Relaxed point defects in Ba2FeUO6 (Fm-3m)

Each is one defect in a periodic cell, named by the atoms that it adds and removes. Nearby atoms may have rearranged, and its site needn't be the most stable one. Unless it was free, the lattice is the bulk crystal's, which may come from another functional.

One interstitial As atom (AsBa16Fe8O48U8, net moment 45 μB), relaxed in r2SCAN+U with the lattice free:
81
Lattice="8.3874 0.0005 -8.3885 -8.3947 -8.448 -0.0067 -8.5384 0.1355 -8.5373" pbc="T T T"
Fe -0.168 0.1 -16.906
O -8.593 -8.046 -14.956
Ba -2.38 -1.881 -14.974
O -4.381 -3.999 -14.918
Ba -6.398 -6.226 -14.785
Fe -0.565 -3.762 -13.159
O -0.458 -1.863 -13.052
U -8.578 -8.239 -12.784
O -10.75 -8.046 -12.799
O -4.504 -6.194 -12.771
O 1.927 -0.05 -12.751
Fe -4.312 0.1 -12.762
O -2.306 -4.394 -12.726
U -4.382 -4.095 -12.737
O -6.506 -3.93 -12.734
O -4.168 -1.927 -12.712
O -8.383 -6.099 -12.589
Fe 4.128 0.064 -12.638
O -0.187 -3.833 -10.823
O -8.528 -3.93 -10.711
O -0.157 -0.05 -10.667
O -4.289 -8.309 -10.583
Ba -6.406 -6.253 -10.612
Ba -2.291 -6.254 -10.586
Ba -10.579 -6.226 -10.604
Ba -6.369 -2.06 -10.575
Ba -2.196 -1.991 -10.573
Ba 2.034 -1.777 -10.56
O -4.143 -0.004 -10.57
O -4.295 -4.175 -10.528
O -8.565 -6.194 -8.71
O -0.005 -6.36 -8.644
U -8.531 -4.095 -8.588
O -10.712 -4 -8.586
U -4.244 -8.389 -8.451
O -6.377 -8.309 -8.495
O -6.322 -4.175 -8.501
Fe -4.272 -4.18 -8.478
O -2.134 -4.195 -8.466
O 4.083 -2.114 -8.511
O 6.313 -0.017 -8.459
Fe -0.044 0.064 -8.466
O -12.555 -6.302 -8.373
O -4.207 -6.227 -8.413
O 2.153 -4.364 -8.412
U 0.018 -4.255 -8.419
Fe 4.199 -4.205 -8.396
O -4.232 -2.176 -8.438
O -8.506 -1.927 -8.373
O -2.064 -0.096 -8.357
U -4.162 -0.042 -8.368
O 0.094 -2.197 -8.317
O -6.365 -0.004 -8.349
Ba -6.38 -6.254 -6.497
O -8.52 -4.395 -6.512
Ba -10.558 -6.357 -6.376
Ba -2.144 -6.282 -6.35
Ba -6.367 -1.992 -6.402
O -0.005 -4.368 -6.268
O -4.259 -4.195 -6.34
Ba -2.086 -2.125 -6.293
Ba 2.061 -2.104 -6.323
O -4.151 -0.096 -6.27
O 4.136 -0.017 -6.281
O -8.325 -8.251 -6.223
O -6.616 -3.834 -4.393
O -0.123 -2.163 -4.33
O -4.437 -6.36 -4.211
O -2.061 -4.369 -4.211
U -4.212 -4.255 -4.189
Fe -0.007 -4.217 -4.214
O -10.404 -8.251 -4.143
O -8.255 -6.072 -4.073
O -4.11 -2.198 -4.112
O 2.2 -0.157 -4.083
U 0.066 -0.008 -4.141
As -7.338 -4.867 -3.157
O -4.205 -4.364 -2.053
Ba -2.116 -2.104 -2.145
O 0.123 -0.157 -2.006
Ba -5.887 -6.839 -1.705
